Relaxed structures: P213 RhSi(100) on Fm-3m TiN(100)

2 cells of RhSi(100) on 5 of TiN(100), with [01-1] along [01-3]; the film is strained by +1.2% and +1.2% in the plane and −0.9% along its normal. The learned potential PET-MAD placed the film on the substrate, for up to three pairs of terminations. DFT then relaxed up to 6 Å on each side of the interface, with the rest of the substrate held and the rest of the film rigid, and the same atoms of each slab alone.

The interface (30 N, 20 Rh, 20 Si and 30 Ti atoms), relaxed in r2SCAN+rVV10:
100
Lattice="2.9929 5.9858 0 -5.9858 2.9929 0 0 0 35.84" pbc="T T F"
N -5.984 2.993 6.533
N -2.991 2.993 6.533
N 0.001 2.993 6.533
N -2.991 5.985 6.533
N 0.001 5.985 6.533
Ti -1.496 1.494 6.715
Ti -4.489 4.487 6.715
Ti -1.496 4.487 6.715
Ti 1.497 4.487 6.715
Ti -1.496 7.48 6.715
N -1.497 1.495 8.696
Ti -2.995 2.991 8.716
Ti -0.002 2.991 8.716
N -4.49 4.488 8.696
N -1.497 4.488 8.696
N 1.496 4.488 8.696
Ti -2.995 5.984 8.716
Ti -0.002 5.984 8.716
Ti 2.991 5.984 8.716
N -1.497 7.481 8.696
Ti -1.499 1.496 10.796
N -2.993 2.992 10.826
N 0 2.992 10.826
Ti -4.492 4.489 10.796
Ti -1.499 4.489 10.796
Ti 1.494 4.489 10.796
N -2.993 5.984 10.826
N 0 5.985 10.826
N 2.992 5.984 10.826
Ti -1.499 7.482 10.796
N -1.498 1.492 12.93
Ti -2.991 2.99 12.938
Ti -0.007 2.997 12.938
N -4.499 4.488 12.921
N -1.502 4.484 12.892
N 1.491 4.491 12.896
Ti -2.996 5.975 12.923
Ti -0.009 5.987 12.932
Ti 2.987 5.981 12.939
N -1.499 7.481 12.899
Ti -4.509 4.474 15.026
Ti -1.496 4.482 14.995
Ti 1.477 4.493 15.003
N -3 5.983 15.021
Ti -1.509 7.486 15.019
Ti -1.496 1.487 15.061
N -2.992 2.986 15.073
N -0.004 2.982 15.086
N -0.005 5.992 15.073
N 2.98 5.98 15.087
N -1.516 4.484 17.042
Ti -2.985 3.028 17.143
N -4.489 4.47 17.11
N 1.492 4.476 17.07
Ti -3.027 5.972 17.067
N -1.501 7.495 17.075
Ti 0.029 3.062 17.168
Ti -0.113 5.974 17.17
Ti -2.982 8.871 17.177
N -1.473 1.498 17.309
Si -1.218 1.445 19.232
Rh -4.5 4.547 19.204
Si -2.403 6.066 19.598
Rh -0.014 5.808 19.672
Si -3.813 2.159 20.123
Rh -1.865 3.625 20.218
Si 0.626 3.579 20.159
Rh -3.229 8.385 20.233
Si -5.407 4.132 21.655
Rh -3.503 5.689 21.653
Rh -1.924 1.2 21.754
Si -1.007 5.529 21.819
Si -2.717 3.385 22.51
Si 1.799 4.942 22.503
Rh -0.195 3.319 22.57
Rh -1.681 7.765 22.56
Si -1.099 1.443 24.023
Rh -4.557 4.339 23.967
Rh -0.084 5.826 24.008
Si -2.634 5.943 24.012
Si -3.832 2.117 24.839
Si 0.657 3.613 24.839
Rh -1.881 3.725 24.861
Rh 2.608 5.221 24.861
Rh -1.962 1.19 26.279
Si -5.432 4.088 26.313
Si -0.943 5.584 26.313
Rh -3.458 5.68 26.279
Rh -0.164 3.318 27.099
Rh -1.66 7.807 27.099
Si -2.718 3.403 27.152
Si 1.771 4.899 27.152
Rh -4.604 4.374 28.565
Rh -0.115 5.87 28.565
Si -1.144 1.402 28.701
Si -2.641 5.891 28.701
Si -3.77 2.158 29.342
Rh -1.844 3.642 29.322
Si 0.72 3.654 29.342
Rh -3.341 8.131 29.322

The strained slab of P213 RhSi(100) alone (20 Rh and 20 Si atoms), relaxed in r2SCAN+rVV10:
40
Lattice="2.9929 5.9858 0 -5.9858 2.9929 0 0 0 23.04" pbc="T T F"
Si -1.027 1.448 6.618
Rh -4.606 4.431 6.585
Si -2.524 5.937 6.619
Rh -0.117 5.927 6.585
Si -3.882 2.181 7.252
Si 0.607 3.678 7.252
Rh -1.871 3.685 7.358
Rh -3.367 8.175 7.358
Rh -1.965 1.202 8.819
Si -5.431 4.09 8.788
Si -0.942 5.586 8.789
Rh -3.461 5.691 8.819
Rh -0.184 3.318 9.647
Si -2.71 3.414 9.625
Si 1.78 4.91 9.625
Rh -1.681 7.807 9.647
Si -1.117 1.45 11.105
Rh -4.582 4.34 11.084
Rh -0.093 5.837 11.084
Si -2.614 5.939 11.105
Si -3.837 2.119 11.931
Si 0.653 3.615 11.931
Rh -1.885 3.727 11.954
Rh 2.604 5.223 11.954
Rh -1.966 1.193 13.372
Si -5.436 4.09 13.405
Si -0.947 5.586 13.405
Rh -3.463 5.682 13.372
Rh -0.169 3.32 14.191
Si -2.723 3.405 14.245
Si 1.766 4.901 14.245
Rh -1.665 7.809 14.191
Rh -4.609 4.376 15.658
Rh -0.119 5.872 15.658
Si -1.149 1.404 15.793
Si -2.645 5.894 15.793
Si -3.774 2.16 16.434
Rh -1.849 3.644 16.415
Si 0.715 3.657 16.434
Rh -3.345 8.133 16.415
